Relaxed surfaces of CoFe2Ni3Pt3 (C2)

Miller indices refer to the conventional cell with roughly a = 4.5 Å, b = 7.8 Å, c = 6.4 Å, beta = 90.0°. A slab's termination, or an adsorbate's site, needn't be the most stable one. Unless it was free, the lattice is the bulk crystal's, which may come from another functional.

A (001) slab (2 Co, 4 Fe, 6 Ni and 6 Pt atoms, net moment 23.3 μB), relaxed in r2SCAN with the first 6 atoms held:
18
Lattice="4.4822 0 0 -2.2411 3.9574 0 0 0 24.9679" pbc="T T F"
Fe 3.579 0.43 11.424
Pt 1.297 1.79 11.398
Ni -0.917 3.117 11.376
Pt 2.059 0.36 13.544
Ni -0.182 1.739 13.544
Co 2.059 3.06 13.544
Pt 2.238 0.384 7.108
Ni 0.004 1.763 7.198
Co 2.214 3.078 7.185
Fe 0.739 0.427 9.205
Pt 3.011 1.784 9.268
Ni 0.745 3.126 9.259
Fe 0.528 0.458 15.673
Pt 2.823 1.802 15.687
Ni 0.546 3.152 15.74
Ni -1.105 3.184 17.721
Pt 1.105 1.817 17.83
Fe 3.357 0.467 17.862

A (001) slab (2 Co, 4 Fe, 6 Ni and 6 Pt atoms, net moment 23.5 μB), relaxed in r2SCAN:
18
Lattice="4.4822 0 0 -2.2411 3.9574 0 0 0 24.9894" pbc="T T F"
Pt 1.425 1.774 7.141
Fe 3.72 0.426 7.152
Ni -0.811 3.064 7.237
Co 2.212 3.061 9.234
Pt 2.223 0.357 9.289
Ni -0.039 1.722 9.266
Fe 0.716 0.462 11.409
Pt 2.998 1.821 11.418
Ni 0.73 3.144 11.447
Ni -0.913 3.144 13.542
Fe 3.584 0.462 13.58
Pt 1.302 1.821 13.572
Pt 2.078 0.357 15.7
Ni -0.143 1.722 15.724
Co 2.089 3.061 15.755
Fe 0.58 0.426 17.837
Pt 2.875 1.774 17.849
Ni 0.629 3.064 17.752

A (20-1) slab (5 Co, 10 Fe, 15 Ni and 15 Pt atoms, net moment 58 μB), relaxed in r2SCAN:
45
Lattice="7.8292 0 0 -3.8287 6.8292 0 0 0 22.9021" pbc="T T F"
Pt 0.525 6.787 7.125
Pt 7.046 0.05 7.187
Fe 3.115 2.246 7.235
Ni 5.662 2.213 7.197
Fe -0.706 4.503 7.158
Pt 4.483 4.511 7.233
Ni 0.541 2.213 7.273
Co 1.843 4.575 7.288
Ni -2.088 6.8 7.263
Pt -0.884 3.04 9.249
Fe 5.692 0.742 9.256
Co 0.453 0.773 9.323
Ni 4.403 2.975 9.293
Pt 1.821 3.106 9.328
Fe -2.128 5.334 9.339
Ni 0.439 5.306 9.269
Ni 3.124 5.34 9.333
Pt 3.055 0.724 9.393
Ni 6.871 1.533 11.404
Fe 0.441 3.831 11.424
Pt 1.721 6.086 11.388
Ni 1.707 1.562 11.451
Fe 4.305 1.568 11.478
Pt 5.646 3.787 11.514
Co 3.049 3.853 11.451
Ni -0.844 6.052 11.498
Pt -3.422 6.171 11.451
Pt 0.316 2.328 13.509
Co 1.632 0.083 13.579
Fe 6.872 0.062 13.563
Ni 5.593 2.287 13.633
Pt 2.997 2.417 13.574
Fe -0.957 4.637 13.647
Ni 1.621 4.605 13.609
Ni 4.309 4.646 13.569
Pt 4.263 0.024 13.653
Ni 0.303 0.813 15.639
Ni 2.844 0.863 15.63
Co 4.268 3.155 15.614
Fe 5.452 0.895 15.744
Fe 1.614 3.125 15.667
Ni 0.341 5.33 15.705
Pt 2.921 5.426 15.669
Pt -2.223 5.479 15.715
Pt -0.987 3.087 15.777

A (131) slab (5 Co, 10 Fe, 15 Ni and 15 Pt atoms, net moment 58.1 μB), relaxed in r2SCAN with the first 9 atoms held:
45
Lattice="7.8016 0 0 3.7818 6.8553 0 0 0 22.882" pbc="T T F"
Ni 6.077 2.048 11.44
Ni 4.654 4.307 11.378
Fe 7.241 4.335 11.44
Pt 9.827 4.33 11.378
Pt 3.496 2.021 11.452
Fe 8.641 1.991 11.456
Pt 5.896 6.57 11.504
Ni 8.527 6.588 11.456
Co 11.128 6.588 11.455
Pt 9.89 5.902 7.107
Pt 2.201 1.277 7.247
Pt 3.571 3.611 7.167
Ni 6.141 3.621 7.186
Ni 4.688 5.913 7.17
Fe 7.32 5.935 7.238
Co 7.406 1.262 7.256
Ni 4.851 1.37 7.254
Fe 8.694 3.576 7.253
Pt 5.941 5.128 9.231
Ni 8.582 5.108 9.237
Ni 0.884 0.527 9.322
Co 3.487 0.531 9.318
Fe 4.752 2.785 9.311
Pt 7.426 2.826 9.318
Ni 2.224 2.853 9.293
Fe 3.356 5.119 9.28
Pt 6.047 0.51 9.384
Pt 5.881 3.534 13.5
Ni 8.536 3.518 13.546
Ni 2.149 1.243 13.601
Fe 4.7 1.199 13.591
Pt 7.366 1.235 13.583
Fe 3.301 3.537 13.585
Ni 4.575 5.79 13.579
Co 7.176 5.816 13.625
Pt 9.75 5.782 13.626
Fe 0.769 0.398 15.636
Ni 4.598 2.716 15.626
Fe 7.183 2.799 15.631
Co 3.277 4.991 15.612
Pt 3.465 0.457 15.728
Ni 6.027 0.528 15.702
Pt 1.978 2.758 15.696
Pt 5.849 5.023 15.739
Ni 8.462 5.022 15.672

A (110) slab (3 Co, 6 Fe, 9 Ni and 9 Pt atoms, net moment 35.7 μB), relaxed in r2SCAN with the first 9 atoms held:
27
Lattice="4.5479 0 0 -0.0897 6.436 0 0 0 24.7223" pbc="T T F"
Pt 2.196 4.281 11.009
Fe 0.729 2.109 11.125
Co 3.677 6.425 11.099
Ni 4.469 4.226 12.329
Pt 3.037 2.103 12.441
Pt 1.328 6.392 12.429
Ni 0.735 2.093 13.713
Fe 2.137 4.241 13.665
Ni 3.632 6.361 13.7
Pt -0.016 4.346 7.216
Fe 3.062 2.277 7.361
Co 1.442 6.408 7.393
Ni 2.25 4.327 8.418
Pt 3.754 0.069 8.481
Pt 0.839 2.171 8.464
Ni 1.519 0.033 9.834
Ni 3.086 2.19 9.802
Fe 4.476 4.354 9.773
Pt 4.401 4.185 14.908
Fe 2.933 1.991 14.996
Co 1.333 6.35 15.006
Ni 2.134 4.148 16.339
Pt 0.688 2.007 16.439
Pt 3.532 6.296 16.39
Ni 2.934 2.077 17.44
Fe 4.403 4.153 17.423
Ni 1.27 6.205 17.406
